Relaxed crystal structures

Y2Ga3Al3(BO3)8 (P1), relaxed in HSE06:
{"group": "P1", "cell": {"a": 5.919, "b": 5.94, "c": 11.194, "alpha": 98.25, "beta": 98.13, "gamma": 104.09}, "sites": [["Y", "1a", -0.0018, -0.0009, -0.0008], ["Y", "1a", 0.4986, 0.4968, 0.4991], ["Ga", "1a", 0.222, 0.6703, 0.2256], ["Ga", "1a", 0.4486, 0.5518, 0.9989], ["Ga", "1a", 0.7236, 0.1712, 0.7225], ["Al", "1a", 0.3309, 0.7773, 0.7758], ["Al", "1a", 0.8305, 0.2753, 0.279], ["Al", "1a", 0.9452, 0.0552, 0.499], ["B", "1a", 0.0267, 0.5854, 0.5276], ["B", "1a", 0.2494, 0.2498, 0.7474], ["B", "1a", 0.3035, 0.1931, 0.2506], ["B", "1a", 0.4163, 0.9733, 0.4732], ["B", "1a", 0.5288, 0.0813, 0.0285], ["B", "1a", 0.7516, 0.7514, 0.2532], ["B", "1a", 0.8067, 0.697, 0.749], ["B", "1a", 0.9199, 0.4715, 0.9725], ["O", "1a", 0.0314, 0.1756, 0.6713], ["O", "1a", 0.0333, 0.7867, 0.8127], ["O", "1a", 0.138, 0.543, 0.0465], ["O", "1a", 0.1544, 0.3373, 0.2551], ["O", "1a", 0.2095, 0.9703, 0.1831], ["O", "1a", 0.2361, 0.6397, 0.6092], ["O", "1a", 0.2658, 0.1128, 0.4857], ["O", "1a", 0.3222, 0.4729, 0.8186], ["O", "1a", 0.3635, 0.76, 0.3962], ["O", "1a", 0.3823, 0.2256, 0.0154], ["O", "1a", 0.393, 0.0993, 0.7517], ["O", "1a", 0.4581, 0.8652, 0.951], ["O", "1a", 0.531, 0.2809, 0.3134], ["O", "1a", 0.5326, 0.6802, 0.1784], ["O", "1a", 0.6403, 0.0511, 0.5421], ["O", "1a", 0.6552, 0.839, 0.7508], ["O", "1a", 0.7146, 0.4733, 0.6824], ["O", "1a", 0.7365, 0.1365, 0.111], ["O", "1a", 0.7756, 0.6172, 0.9837], ["O", "1a", 0.827, 0.9737, 0.3256], ["O", "1a", 0.8658, 0.2606, 0.8939], ["O", "1a", 0.8854, 0.7348, 0.5132], ["O", "1a", 0.8918, 0.5975, 0.254], ["O", "1a", 0.9524, 0.3633, 0.4546]]}

Y3Ga5O12 (Ia-3d), relaxed in HSE06:
{"group": "Ia-3d", "cell": {"a": 12.278}, "sites": [["Y", "24c", 0.125, 0, 0.25], ["Ga", "16a", 0, 0, 0], ["Ga", "24d", 0.375, 0, 0.25], ["O", "96h", 0.0273, 0.055, 0.6502]]}
